Relaxed structures from a DFT study of interstitial O at the coincidence interface of NiAl(110) with Ta-terminated WC-type TaN(0001)

They can include metastable forms and reference structures, such as a clean host or a free molecule. Learned potentials proposed many of the starting structures, and made any amorphous part.

A slab (Al78N60Ni78OTa80), relaxed in r2SCAN with the first 66 atoms held:
297
Lattice="-8.5906 8.0993 0 -5.7271 -12.149 0 0 0 34.22" pbc="T T F"
N -5.776 -12.077 13.678
N -7.926 -10.06 13.691
N -5.057 -9.253 13.666
N -7.192 -7.238 13.715
N -4.347 -6.405 13.658
N -9.377 -5.212 13.719
N -6.496 -4.389 13.7
N -3.619 -3.574 13.664
N -11.529 -3.186 13.681
N -8.662 -2.391 13.712
N -5.774 -1.571 13.706
N -2.891 -0.736 13.701
N -10.801 -0.348 13.687
N -7.946 0.446 13.712
N -5.075 1.257 13.721
N -10.095 2.502 13.665
N -7.24 3.281 13.685
N -4.354 4.089 13.689
N -9.35 5.323 13.689
N -6.504 6.116 13.692
Ta -6.258 -10.439 15.127
Ta -10.57 -6.49 15.116
Ta -4.807 -4.744 15.087
Ta -12.706 -4.4 15.136
Ta -1.972 -3.976 15.134
Ta -4.045 -1.955 15.143
Ta -12.017 -1.556 15.139
Ta -1.183 -1.141 15.142
Ta -11.3 1.288 15.13
Ta -8.502 2.066 15.136
Ta -8.389 -8.433 15.154
Ta -5.473 -7.631 15.151
Ta -7.681 -5.612 15.211
Ta -9.924 -3.611 15.167
Ta -6.971 -2.798 15.161
Ta -9.159 -0.771 15.153
Ta -6.274 0.002 15.209
Ta -3.388 0.92 15.209
Ta -5.632 2.887 15.154
Ta -7.689 4.861 15.161
Ni -6.776 -7.657 17.292
Ni -6.16 -3.87 17.343
Ni -3.618 -3.742 17.341
Ni -8.66 -3.427 17.311
Ni -9.226 4.608 17.335
Al -5 -9.488 17.447
Ni -9.249 -7.402 17.401
Al -4.876 -5.99 17.439
Ni -12.14 -3.371 17.392
Ni -11.786 0.283 17.415
Ni -0.622 0.339 17.368
Ni -8.971 0.642 17.386
Ni -6.026 4.74 17.429
Al -7.783 -9.829 17.483
Al -10.506 -5.218 17.467
Al -10.401 -1.681 17.462
Al -2.237 -1.731 17.526
Al -7.613 -1.33 17.498
Al -10.517 2.52 17.458
Al -7.501 2.811 17.491
Al -7.726 6.531 17.461
Al -5.051 -1.598 17.575
Ni -3.52 0.257 17.595
Ni -6.215 0.777 17.558
Al -4.656 2.576 17.6
Al -7.745 -5.571 17.841
O -11.496 -3.198 5.33
Ta -6.289 -10.469 6.513
Ta -8.404 -8.448 6.51
Ta -5.54 -7.638 6.502
Ta -10.542 -6.46 6.52
Ta -7.689 -5.613 6.507
Ta -4.827 -4.804 6.504
Ta -12.697 -4.399 6.484
Ta -1.963 -3.994 6.5
Ta -9.846 -3.588 6.486
Ta -6.973 -2.78 6.51
Ta -4.11 -1.972 6.503
Ta -11.983 -1.563 6.487
Ta -1.247 -1.163 6.505
Ta -9.095 -0.735 6.519
Ta -6.253 0.052 6.511
Ta -3.398 0.86 6.509
Ta -11.269 1.272 6.502
Ta -8.407 2.081 6.505
Ta -5.545 2.882 6.51
Ta -7.689 4.91 6.505
N -7.926 -10.07 7.976
N -5.061 -9.252 7.968
N -10.078 -8.042 7.978
N -7.214 -7.232 7.975
N -4.351 -6.421 7.969
N -9.354 -5.207 7.974
N -6.498 -4.399 7.976
N -3.634 -3.587 7.971
N -11.507 -3.187 7.971
N -8.642 -2.381 7.975
N -5.781 -1.565 7.979
N -2.919 -0.754 7.975
N -10.799 -0.347 7.97
N -0.054 0.048 7.969
N -7.931 0.454 7.977
N -5.066 1.267 7.982
N -10.076 2.485 7.97
N -7.214 3.291 7.976
N -9.362 5.318 7.97
N -6.505 6.127 7.971
Ta -6.258 -10.471 9.376
Ta -8.408 -8.446 9.385
Ta -5.546 -7.634 9.376
Ta -10.558 -6.421 9.383
Ta -7.694 -5.611 9.387
Ta -4.83 -4.799 9.375
Ta -12.707 -4.401 9.376
Ta -1.966 -3.991 9.373
Ta -9.837 -3.59 9.383
Ta -6.978 -2.778 9.386
Ta -4.114 -1.964 9.381
Ta -11.989 -1.56 9.375
Ta -1.25 -1.157 9.378
Ta -9.128 -0.757 9.383
Ta -6.262 0.055 9.39
Ta -3.398 0.868 9.387
Ta -11.273 1.273 9.374
Ta -8.41 2.079 9.38
Ta -5.547 2.889 9.387
Ta -7.694 4.915 9.379
N -5.781 -12.091 10.821
N -7.932 -10.067 10.829
N -5.066 -9.255 10.82
N -7.217 -7.228 10.832
N -4.352 -6.42 10.816
N -9.36 -5.21 10.835
N -6.505 -4.399 10.832
N -3.634 -3.58 10.819
N -11.51 -3.185 10.823
N -8.648 -2.377 10.834
N -5.784 -1.563 10.836
N -2.918 -0.748 10.831
N -10.794 -0.35 10.823
N -7.93 0.456 10.833
N -5.067 1.267 10.839
N -10.078 2.487 10.818
N -7.216 3.29 10.828
N -4.353 4.1 10.831
N -9.361 5.324 10.823
N -6.5 6.128 10.826
Ta -4.83 -4.795 12.25
Ta -6.259 -10.466 12.259
Ta -8.408 -8.446 12.274
Ta -5.544 -7.629 12.261
Ta -10.557 -6.429 12.267
Ta -7.694 -5.613 12.292
Ta -12.704 -4.4 12.26
Ta -1.963 -3.984 12.253
Ta -9.843 -3.593 12.276
Ta -6.981 -2.778 12.279
Ta -4.11 -1.957 12.27
Ta -11.988 -1.561 12.259
Ta -1.245 -1.15 12.267
Ta -9.127 -0.76 12.274
Ta -6.261 0.051 12.289
Ta -3.396 0.869 12.287
Ta -11.273 1.276 12.255
Ta -8.413 2.075 12.267
Ta -5.548 2.88 12.278
Ta -7.694 4.914 12.267
Ni -3.434 -5.676 19.428
Al -13.468 -3.564 19.448
Ni -11.996 -1.542 19.423
Ni -6.353 -9.682 19.491
Al -4.87 -7.687 19.483
Al -10.545 -7.574 19.54
Ni -11.954 -5.519 19.454
Al -4.857 -3.619 19.5
Al -2.027 -3.611 19.461
Al -10.519 -3.496 19.489
Ni -9.03 -1.507 19.509
Al -2.007 0.421 19.516
Al -10.501 0.475 19.459
Al -7.67 0.555 19.531
Ni -9.089 2.547 19.455
Al -7.677 4.606 19.463
Ni -9.185 6.544 19.46
Al -7.749 -7.64 19.556
Ni -6.207 -5.636 19.613
Al -7.644 -3.541 19.558
Ni -3.51 -1.576 19.588
Ni -6.284 -1.508 19.619
Al -4.861 0.499 19.599
Ni -3.384 2.478 19.604
Ni -6.217 2.573 19.573
Ni -9.2 -5.562 19.652
Al -4.841 -9.643 21.499
Ni -6.261 -7.605 21.541
Ni -12.019 -3.549 21.477
Ni -3.411 -3.541 21.52
Al -10.561 -1.549 21.505
Al -1.973 -1.549 21.54
Ni -11.974 0.459 21.481
Ni -9.136 0.482 21.535
Ni -0.545 0.475 21.519
Al -10.567 2.507 21.492
Al -7.72 2.521 21.542
Ni -9.144 4.535 21.468
Ni -6.282 4.515 21.531
Al -7.71 6.56 21.498
Al -7.691 -9.641 21.577
Ni -9.145 -7.596 21.588
Al -10.615 -5.581 21.583
Al -7.693 -5.593 21.584
Al -4.792 -5.606 21.561
Ni -9.137 -3.585 21.552
Ni -6.248 -3.586 21.578
Al -7.71 -1.546 21.589
Al -4.856 -1.538 21.609
Ni -6.287 0.504 21.603
Ni -3.403 0.474 21.592
Al -4.832 2.512 21.596
Al -4.816 -7.615 23.545
Al -13.425 -3.571 23.54
Al -1.964 -3.566 23.54
Al -10.577 0.473 23.544
Al -7.727 4.522 23.543
Ni -6.243 -9.635 23.571
Al -7.687 -7.617 23.578
Ni -12.032 -5.613 23.579
Ni -9.149 -5.605 23.599
Ni -6.248 -5.586 23.597
Ni -3.382 -5.584 23.571
Al -10.591 -3.581 23.55
Al -7.71 -3.577 23.579
Al -4.817 -3.566 23.58
Ni -9.163 -1.563 23.58
Ni -6.279 -1.556 23.612
Ni -12 -1.549 23.555
Ni -3.385 -1.529 23.598
Al -7.727 0.467 23.583
Al -4.84 0.482 23.599
Al -1.956 0.49 23.573
Ni -9.155 2.491 23.567
Ni -6.3 2.489 23.592
Ni -3.399 2.515 23.6
Al -4.862 4.522 23.581
Ni -9.126 6.563 23.567
Al -7.687 -9.64 25.599
Al -4.831 -9.646 25.592
Ni -9.138 -7.625 25.574
Ni -6.245 -7.615 25.568
Al -10.588 -5.611 25.6
Al -7.701 -5.601 25.605
Al -4.818 -5.592 25.6
Ni -12.012 -3.58 25.568
Ni -9.159 -3.59 25.569
Ni -6.265 -3.576 25.578
Ni -3.384 -3.563 25.575
Al -10.58 -1.56 25.595
Al -7.72 -1.561 25.607
Al -4.834 -1.546 25.613
Al -1.959 -1.544 25.604
Ni -11.991 0.471 25.57
Ni -9.159 0.465 25.579
Ni -6.289 0.468 25.585
Ni -3.39 0.478 25.581
Ni -0.527 0.48 25.576
Al -10.567 2.5 25.598
Al -7.725 2.49 25.602
Al -4.846 2.495 25.607
Ni -9.14 4.521 25.567
Ni -6.3 4.507 25.574
Al -7.711 6.543 25.599
Ni -6.259 -9.65 27.511
Ni -12.012 -5.611 27.518
Ni -9.148 -5.61 27.506
Ni -6.258 -5.599 27.507
Ni -3.399 -5.601 27.52
Ni -12.002 -1.556 27.514
Ni -9.151 -1.561 27.514
Ni -6.28 -1.557 27.514
Ni -3.394 -1.549 27.517
Ni -9.146 2.489 27.522
Ni -6.287 2.489 27.512
Ni -3.401 2.498 27.507
Ni -9.129 6.549 27.523
Al -7.696 -7.625 27.684
Al -4.834 -7.624 27.696
Al -13.427 -3.578 27.7
Al -10.576 -3.587 27.695
Al -7.712 -3.584 27.687
Al -4.833 -3.573 27.691
Al -1.97 -3.575 27.7
Al -10.575 0.466 27.702
Al -7.714 0.463 27.699
Al -4.84 0.472 27.691
Al -1.968 0.479 27.697
Al -7.714 4.514 27.698
Al -4.847 4.514 27.686

A slab (Al78N60Ni78OTa80), relaxed in r2SCAN with the first 66 atoms held:
297
Lattice="-8.5906 8.0993 0 -5.7271 -12.149 0 0 0 34.22" pbc="T T F"
N -5.776 -12.077 13.678
N -7.926 -10.06 13.691
N -5.057 -9.253 13.666
N -7.192 -7.238 13.715
N -4.347 -6.405 13.658
N -9.377 -5.212 13.719
N -6.496 -4.389 13.7
N -3.619 -3.574 13.664
N -11.529 -3.186 13.681
N -8.662 -2.391 13.712
N -5.774 -1.571 13.706
N -2.891 -0.736 13.701
N -10.801 -0.348 13.687
N -7.946 0.446 13.712
N -5.075 1.257 13.721
N -10.095 2.502 13.665
N -7.24 3.281 13.685
N -4.354 4.089 13.689
N -9.35 5.323 13.689
N -6.504 6.116 13.692
Ta -6.258 -10.439 15.127
Ta -10.57 -6.49 15.116
Ta -4.807 -4.744 15.087
Ta -12.706 -4.4 15.136
Ta -1.972 -3.976 15.134
Ta -4.045 -1.955 15.143
Ta -12.017 -1.556 15.139
Ta -1.183 -1.141 15.142
Ta -11.3 1.288 15.13
Ta -8.502 2.066 15.136
Ta -8.389 -8.433 15.154
Ta -5.473 -7.631 15.151
Ta -7.681 -5.612 15.211
Ta -9.924 -3.611 15.167
Ta -6.971 -2.798 15.161
Ta -9.159 -0.771 15.153
Ta -6.274 0.002 15.209
Ta -3.388 0.92 15.209
Ta -5.632 2.887 15.154
Ta -7.689 4.861 15.161
Ni -6.776 -7.657 17.292
Ni -6.16 -3.87 17.343
Ni -3.618 -3.742 17.341
Ni -8.66 -3.427 17.311
Ni -9.226 4.608 17.335
Al -5 -9.488 17.447
Ni -9.249 -7.402 17.401
Al -4.876 -5.99 17.439
Ni -12.14 -3.371 17.392
Ni -11.786 0.283 17.415
Ni -0.622 0.339 17.368
Ni -8.971 0.642 17.386
Ni -6.026 4.74 17.429
Al -7.783 -9.829 17.483
Al -10.506 -5.218 17.467
Al -10.401 -1.681 17.462
Al -2.237 -1.731 17.526
Al -7.613 -1.33 17.498
Al -10.517 2.52 17.458
Al -7.501 2.811 17.491
Al -7.726 6.531 17.461
Al -5.051 -1.598 17.575
Ni -3.52 0.257 17.595
Ni -6.215 0.777 17.558
Al -4.656 2.576 17.6
Al -7.745 -5.571 17.841
O -3.278 -4.807 5.418
Ta -6.265 -10.487 6.501
Ta -8.418 -8.465 6.509
Ta -5.578 -7.676 6.519
Ta -10.55 -6.426 6.507
Ta -7.729 -5.635 6.517
Ta -4.941 -4.884 6.474
Ta -12.702 -4.393 6.5
Ta -9.841 -3.581 6.508
Ta -6.978 -2.786 6.507
Ta -4.123 -1.917 6.503
Ta -11.986 -1.561 6.505
Ta -1.24 -1.166 6.505
Ta -9.122 -0.754 6.506
Ta -6.241 0.045 6.519
Ta -3.395 0.855 6.522
Ta -11.259 1.231 6.456
Ta -8.354 2.068 6.518
Ta -5.524 2.883 6.51
Ta -10.409 4.094 6.472
Ta -7.645 4.915 6.513
N -3.64 -3.58 7.95
N -10.796 -0.335 7.95
N -5.78 -12.096 7.972
N -5.072 -9.265 7.976
N -7.228 -7.242 7.982
N -4.37 -6.429 7.957
N -12.217 -6.018 7.98
N -9.367 -5.21 7.984
N -6.52 -4.395 7.98
N -11.508 -3.181 7.974
N -8.646 -2.372 7.976
N -5.783 -1.562 7.979
N -2.919 -0.754 7.978
N -7.92 0.456 7.98
N -5.06 1.267 7.99
N -2.206 2.073 7.981
N -10.055 2.49 7.956
N -7.196 3.293 7.981
N -4.349 4.099 7.982
N -9.345 5.333 7.976
Ta -6.263 -10.474 9.38
Ta -8.412 -8.45 9.389
Ta -5.553 -7.639 9.38
Ta -10.557 -6.423 9.386
Ta -7.701 -5.612 9.392
Ta -4.835 -4.798 9.363
Ta -12.702 -4.395 9.379
Ta -1.965 -3.988 9.361
Ta -9.843 -3.586 9.386
Ta -6.982 -2.777 9.387
Ta -4.113 -1.971 9.375
Ta -11.99 -1.56 9.376
Ta -1.247 -1.156 9.381
Ta -9.124 -0.752 9.382
Ta -6.259 0.055 9.396
Ta -3.397 0.866 9.395
Ta -11.274 1.277 9.357
Ta -8.401 2.08 9.383
Ta -5.541 2.888 9.392
Ta -7.687 4.918 9.383
N -5.781 -12.091 10.822
N -5.068 -9.256 10.82
N -7.218 -7.229 10.836
N -4.35 -6.419 10.807
N -12.225 -6.02 10.827
N -9.362 -5.21 10.838
N -6.506 -4.399 10.83
N -3.634 -3.584 10.807
N -11.51 -3.182 10.826
N -8.649 -2.374 10.832
N -5.783 -1.566 10.836
N -2.917 -0.751 10.832
N -10.794 -0.345 10.816
N -7.929 0.456 10.833
N -5.066 1.265 10.844
N -2.205 2.081 10.833
N -10.08 2.487 10.809
N -7.214 3.291 10.832
N -4.353 4.1 10.835
N -9.36 5.323 10.82
Ta -4.83 -4.795 12.245
Ta -1.963 -3.985 12.249
Ta -11.273 1.277 12.25
Ta -6.259 -10.466 12.261
Ta -8.408 -8.447 12.276
Ta -5.544 -7.628 12.261
Ta -10.557 -6.429 12.269
Ta -7.693 -5.613 12.294
Ta -12.704 -4.4 12.262
Ta -9.843 -3.592 12.278
Ta -6.981 -2.778 12.279
Ta -4.109 -1.958 12.268
Ta -11.988 -1.56 12.26
Ta -1.246 -1.151 12.268
Ta -9.127 -0.758 12.273
Ta -6.26 0.05 12.291
Ta -3.396 0.868 12.289
Ta -8.413 2.075 12.267
Ta -5.548 2.88 12.28
Ta -7.694 4.913 12.268
Ni -3.434 -5.67 19.428
Al -13.468 -3.557 19.447
Ni -11.995 -1.538 19.423
Ni -6.353 -9.675 19.491
Al -4.87 -7.681 19.483
Al -10.543 -7.565 19.539
Ni -11.954 -5.512 19.453
Al -4.856 -3.611 19.5
Al -2.026 -3.605 19.461
Al -10.519 -3.49 19.489
Ni -9.029 -1.5 19.508
Al -2.007 0.428 19.516
Al -10.501 0.482 19.459
Al -7.67 0.563 19.531
Ni -9.089 2.553 19.455
Al -7.677 4.612 19.463
Ni -9.185 6.55 19.46
Al -7.747 -7.632 19.558
Ni -6.205 -5.628 19.613
Al -7.642 -3.533 19.555
Ni -3.508 -1.569 19.588
Ni -6.282 -1.497 19.62
Al -4.859 0.508 19.599
Ni -3.382 2.488 19.603
Ni -6.215 2.58 19.572
Ni -9.198 -5.553 19.653
Al -4.84 -9.63 21.499
Ni -6.259 -7.591 21.542
Ni -12.019 -3.535 21.476
Ni -3.41 -3.527 21.522
Al -10.561 -1.536 21.504
Al -1.972 -1.536 21.54
Ni -11.973 0.472 21.48
Ni -9.135 0.496 21.535
Ni -0.544 0.489 21.518
Al -10.566 2.52 21.492
Al -7.719 2.535 21.541
Ni -9.143 4.548 21.468
Ni -6.281 4.529 21.529
Al -7.709 6.573 21.498
Al -7.689 -9.626 21.578
Ni -9.144 -7.581 21.589
Al -10.613 -5.566 21.582
Al -7.691 -5.578 21.584
Al -4.791 -5.591 21.561
Ni -9.135 -3.571 21.551
Ni -6.247 -3.571 21.577
Al -7.709 -1.531 21.588
Al -4.854 -1.523 21.609
Ni -6.285 0.518 21.602
Ni -3.401 0.488 21.592
Al -4.83 2.527 21.596
Al -4.814 -7.594 23.546
Al -13.424 -3.551 23.539
Al -10.589 -3.561 23.549
Al -1.962 -3.546 23.541
Al -10.575 0.494 23.544
Al -7.725 4.542 23.542
Ni -6.241 -9.614 23.571
Al -7.685 -7.596 23.578
Ni -12.03 -5.591 23.579
Ni -9.147 -5.584 23.599
Ni -6.246 -5.565 23.597
Ni -3.38 -5.563 23.571
Al -7.709 -3.556 23.578
Al -4.816 -3.545 23.58
Ni -11.998 -1.529 23.555
Ni -9.161 -1.541 23.579
Ni -6.277 -1.535 23.611
Ni -3.383 -1.509 23.598
Al -7.725 0.488 23.582
Al -4.838 0.503 23.598
Al -1.954 0.511 23.573
Ni -9.154 2.512 23.566
Ni -6.298 2.51 23.591
Ni -3.398 2.536 23.599
Al -4.861 4.543 23.581
Ni -9.124 6.583 23.568
Ni -6.252 -11.643 25.575
Al -7.685 -9.615 25.599
Al -4.829 -9.621 25.591
Ni -9.136 -7.599 25.574
Ni -6.243 -7.59 25.568
Al -10.586 -5.586 25.599
Al -7.699 -5.576 25.605
Al -4.816 -5.567 25.6
Ni -12.009 -3.554 25.568
Ni -9.157 -3.564 25.568
Ni -6.264 -3.551 25.578
Ni -3.382 -3.537 25.575
Al -10.578 -1.535 25.594
Al -7.718 -1.536 25.606
Al -4.832 -1.521 25.613
Al -1.957 -1.519 25.604
Ni -11.989 0.497 25.57
Ni -9.157 0.49 25.579
Ni -6.287 0.494 25.584
Ni -3.388 0.503 25.581
Al -10.565 2.525 25.598
Al -7.722 2.515 25.601
Al -4.844 2.52 25.606
Ni -9.137 4.547 25.566
Ni -6.297 4.533 25.573
Al -7.709 6.568 25.599
Ni -6.257 -9.622 27.511
Ni -12.009 -5.583 27.517
Ni -9.146 -5.582 27.506
Ni -6.257 -5.571 27.507
Ni -3.397 -5.573 27.519
Ni -11.999 -1.529 27.513
Ni -9.148 -1.533 27.513
Ni -6.278 -1.53 27.514
Ni -3.392 -1.521 27.517
Ni -9.144 2.517 27.521
Ni -6.285 2.517 27.512
Ni -3.399 2.525 27.507
Ni -9.127 6.577 27.523
Al -7.694 -7.598 27.684
Al -4.832 -7.596 27.696
Al -13.424 -3.55 27.7
Al -10.574 -3.559 27.694
Al -7.71 -3.556 27.687
Al -4.831 -3.546 27.691
Al -1.968 -3.548 27.7
Al -10.573 0.494 27.701
Al -7.712 0.491 27.698
Al -4.838 0.499 27.69
Al -1.966 0.506 27.697
Al -7.711 4.542 27.698
Al -4.845 4.541 27.686

A slab (Al78N60Ni78OTa80), relaxed in r2SCAN with the first 66 atoms held:
297
Lattice="-8.5906 8.0993 0 -5.7271 -12.149 0 0 0 34.22" pbc="T T F"
N -5.776 -12.077 13.678
N -7.926 -10.06 13.691
N -5.057 -9.253 13.666
N -7.192 -7.238 13.715
N -4.347 -6.405 13.658
N -9.377 -5.212 13.719
N -6.496 -4.389 13.7
N -3.619 -3.574 13.664
N -11.529 -3.186 13.681
N -8.662 -2.391 13.712
N -5.774 -1.571 13.706
N -2.891 -0.736 13.701
N -10.801 -0.348 13.687
N -7.946 0.446 13.712
N -5.075 1.257 13.721
N -10.095 2.502 13.665
N -7.24 3.281 13.685
N -4.354 4.089 13.689
N -9.35 5.323 13.689
N -6.504 6.116 13.692
Ta -6.258 -10.439 15.127
Ta -10.57 -6.49 15.116
Ta -4.807 -4.744 15.087
Ta -12.706 -4.4 15.136
Ta -1.972 -3.976 15.134
Ta -4.045 -1.955 15.143
Ta -12.017 -1.556 15.139
Ta -1.183 -1.141 15.142
Ta -11.3 1.288 15.13
Ta -8.502 2.066 15.136
Ta -8.389 -8.433 15.154
Ta -5.473 -7.631 15.151
Ta -7.681 -5.612 15.211
Ta -9.924 -3.611 15.167
Ta -6.971 -2.798 15.161
Ta -9.159 -0.771 15.153
Ta -6.274 0.002 15.209
Ta -3.388 0.92 15.209
Ta -5.632 2.887 15.154
Ta -7.689 4.861 15.161
Ni -6.776 -7.657 17.292
Ni -6.16 -3.87 17.343
Ni -3.618 -3.742 17.341
Ni -8.66 -3.427 17.311
Ni -9.226 4.608 17.335
Al -5 -9.488 17.447
Ni -9.249 -7.402 17.401
Al -4.876 -5.99 17.439
Ni -12.14 -3.371 17.392
Ni -11.786 0.283 17.415
Ni -0.622 0.339 17.368
Ni -8.971 0.642 17.386
Ni -6.026 4.74 17.429
Al -7.783 -9.829 17.483
Al -10.506 -5.218 17.467
Al -10.401 -1.681 17.462
Al -2.237 -1.731 17.526
Al -7.613 -1.33 17.498
Al -10.517 2.52 17.458
Al -7.501 2.811 17.491
Al -7.726 6.531 17.461
Al -5.051 -1.598 17.575
Ni -3.52 0.257 17.595
Ni -6.215 0.777 17.558
Al -4.656 2.576 17.6
Al -7.745 -5.571 17.841
Ta -6.258 -10.475 6.503
Ta -8.406 -8.45 6.508
Ta -5.543 -7.64 6.502
Ta -10.552 -6.427 6.508
Ta -7.691 -5.615 6.509
Ta -4.827 -4.804 6.502
Ta -12.7 -4.401 6.503
Ta -1.962 -3.995 6.5
Ta -9.836 -3.592 6.508
Ta -6.974 -2.78 6.509
Ta -4.111 -1.969 6.506
Ta -11.984 -1.566 6.502
Ta -1.247 -1.16 6.503
Ta -9.12 -0.757 6.507
Ta -6.257 0.054 6.511
Ta -3.395 0.864 6.509
Ta -11.268 1.269 6.5
Ta -8.404 2.077 6.505
Ta -5.541 2.887 6.509
Ta -7.688 4.913 6.504
N -5.781 -12.094 7.971
N -7.931 -10.069 7.976
N -5.066 -9.259 7.97
N -7.215 -7.234 7.976
N -4.35 -6.424 7.968
N -12.223 -6.021 7.973
N -9.361 -5.211 7.978
N -6.5 -4.399 7.976
N -3.634 -3.587 7.97
N -11.507 -3.186 7.973
N -8.645 -2.376 7.978
N -5.783 -1.565 7.979
N -2.918 -0.753 7.975
N -10.791 -0.351 7.971
N -7.928 0.458 7.977
N -5.066 1.268 7.98
N -10.076 2.485 7.969
N -7.212 3.293 7.975
N -4.35 4.103 7.978
N -9.36 5.32 7.97
Ta -6.262 -10.47 9.376
Ta -8.41 -8.447 9.384
Ta -5.546 -7.635 9.376
Ta -10.557 -6.424 9.383
Ta -7.695 -5.612 9.387
Ta -4.831 -4.8 9.374
Ta -12.704 -4.398 9.377
Ta -1.966 -3.99 9.373
Ta -9.841 -3.589 9.384
Ta -6.978 -2.778 9.386
Ta -4.114 -1.965 9.381
Ta -11.988 -1.563 9.376
Ta -1.25 -1.155 9.378
Ta -9.125 -0.754 9.383
Ta -6.262 0.056 9.39
Ta -3.398 0.868 9.387
Ta -11.272 1.273 9.372
Ta -8.409 2.08 9.379
Ta -5.546 2.889 9.386
Ta -7.693 4.916 9.378
N -5.781 -12.09 10.821
N -7.933 -10.067 10.83
N -5.067 -9.255 10.82
N -7.217 -7.228 10.834
N -4.351 -6.42 10.815
N -9.36 -5.211 10.836
N -6.505 -4.399 10.831
N -3.634 -3.581 10.818
N -11.509 -3.185 10.825
N -8.648 -2.376 10.834
N -5.784 -1.563 10.836
N -2.918 -0.748 10.831
N -10.793 -0.349 10.823
N -7.93 0.457 10.834
N -5.067 1.267 10.839
N -10.078 2.487 10.818
N -7.216 3.291 10.829
N -4.353 4.099 10.832
N -9.36 5.325 10.822
N -6.499 6.127 10.825
Ta -4.83 -4.795 12.249
Ta -6.259 -10.466 12.259
Ta -8.408 -8.447 12.274
Ta -5.544 -7.629 12.261
Ta -10.557 -6.429 12.268
Ta -7.693 -5.613 12.292
Ta -12.704 -4.401 12.261
Ta -1.963 -3.984 12.253
Ta -9.843 -3.593 12.277
Ta -6.981 -2.778 12.279
Ta -4.11 -1.957 12.27
Ta -11.988 -1.561 12.26
Ta -1.246 -1.15 12.267
Ta -9.127 -0.759 12.274
Ta -6.261 0.051 12.289
Ta -3.397 0.869 12.286
Ta -11.273 1.277 12.254
Ta -8.413 2.075 12.266
Ta -5.548 2.88 12.277
Ta -7.694 4.914 12.266
Ni -3.437 -5.667 19.429
Ni -11.954 -5.511 19.45
Al -13.469 -3.559 19.447
Ni -11.996 -1.539 19.425
Ni -6.35 -9.675 19.489
Al -4.868 -7.681 19.485
Al -10.542 -7.566 19.536
Al -4.859 -3.61 19.5
Al -2.029 -3.606 19.459
Al -10.518 -3.49 19.489
Ni -9.032 -1.498 19.51
Al -2.006 0.427 19.516
Al -10.505 0.481 19.461
Al -7.672 0.562 19.533
Ni -9.092 2.552 19.457
Al -7.678 4.611 19.46
Ni -9.187 6.547 19.458
Al -7.743 -7.633 19.557
Ni -6.203 -5.629 19.613
Al -7.643 -3.533 19.557
Ni -3.509 -1.568 19.588
Ni -6.283 -1.497 19.622
Al -4.858 0.508 19.6
Ni -3.379 2.487 19.601
Ni -6.216 2.582 19.573
Ni -9.196 -5.555 19.65
Al -4.839 -9.632 21.502
Ni -6.254 -7.591 21.543
Ni -12.021 -3.54 21.474
Ni -3.412 -3.523 21.515
Al -10.566 -1.538 21.509
Al -1.971 -1.538 21.539
Ni -11.978 0.472 21.488
Ni -9.144 0.495 21.538
Ni -0.542 0.484 21.519
Al -10.573 2.518 21.495
Al -7.722 2.53 21.539
Ni -9.147 4.542 21.461
Ni -6.281 4.529 21.525
Al -7.712 6.568 21.489
Al -7.682 -9.63 21.575
Ni -9.139 -7.587 21.579
Al -10.61 -5.569 21.574
Al -7.69 -5.578 21.582
Al -4.793 -5.59 21.567
Ni -9.137 -3.573 21.553
Ni -6.249 -3.569 21.581
Al -7.714 -1.533 21.591
Al -4.853 -1.523 21.61
Ni -6.285 0.517 21.604
Ni -3.395 0.487 21.595
Al -4.827 2.522 21.591
Al -13.425 -3.56 23.539
Al -10.592 -3.567 23.548
Al -1.966 -3.553 23.537
Al -7.726 4.528 23.532
Ni -6.233 -9.615 23.574
Al -7.686 -7.598 23.568
Al -4.814 -7.595 23.561
Ni -12.032 -5.612 23.554
Ni -9.151 -5.588 23.595
Ni -6.253 -5.561 23.6
Ni -3.386 -5.567 23.58
Al -7.722 -3.556 23.586
Al -4.819 -3.547 23.584
Ni -12.004 -1.541 23.568
Ni -9.176 -1.541 23.585
Ni -6.276 -1.541 23.608
Ni -3.374 -1.512 23.599
Al -10.589 0.489 23.558
Al -7.728 0.481 23.577
Al -4.831 0.494 23.6
Al -1.94 0.504 23.581
Ni -9.161 2.504 23.562
Ni -6.296 2.496 23.585
Ni -3.392 2.525 23.586
Al -4.855 4.53 23.569
Ni -9.119 6.572 23.565
Ni -6.289 4.502 25.545
Ni -6.219 -11.639 25.612
Al -7.692 -9.623 25.579
Al -4.831 -9.622 25.61
Ni -9.132 -7.605 25.564
Ni -6.268 -7.585 25.565
Al -10.59 -5.599 25.582
Al -7.716 -5.567 25.6
Al -4.825 -5.566 25.604
Ni -12.012 -3.579 25.552
Ni -9.196 -3.549 25.603
Ni -6.281 -3.549 25.584
Ni -3.379 -3.538 25.576
Al -10.589 -1.535 25.613
Al -7.713 -1.538 25.589
Al -4.827 -1.526 25.61
Al -1.945 -1.522 25.601
Ni -12 0.473 25.626
Ni -9.149 0.488 25.573
Ni -6.286 0.485 25.581
Ni -3.37 0.494 25.588
Al -10.569 2.52 25.598
Al -7.72 2.507 25.59
Al -4.836 2.506 25.594
Ni -9.134 4.538 25.556
Al -7.703 6.552 25.585
Ni -6.314 -9.607 27.488
Ni -12.003 -5.684 27.464
Ni -9.162 -5.579 27.508
Ni -6.29 -5.546 27.504
Ni -3.403 -5.549 27.523
Ni -9.101 -1.514 27.487
Ni -6.274 -1.524 27.508
Ni -3.381 -1.525 27.514
Ni -9.127 2.528 27.511
Ni -6.273 2.505 27.499
Ni -3.397 2.517 27.499
Ni -9.116 6.57 27.523
Ni -12.009 -1.383 27.567
Al -7.713 -7.586 27.692
Al -4.878 -7.54 27.689
Al -7.72 -3.543 27.711
Al -4.836 -3.537 27.688
Al -1.959 -3.549 27.698
Al -10.543 0.547 27.694
Al -7.701 0.501 27.702
Al -4.83 0.493 27.688
Al -1.961 0.501 27.719
Al -7.709 4.521 27.694
Al -4.835 4.516 27.683
Al -13.434 -3.582 27.774
Al -10.571 -3.583 27.773
O -12.002 -2.992 28.689
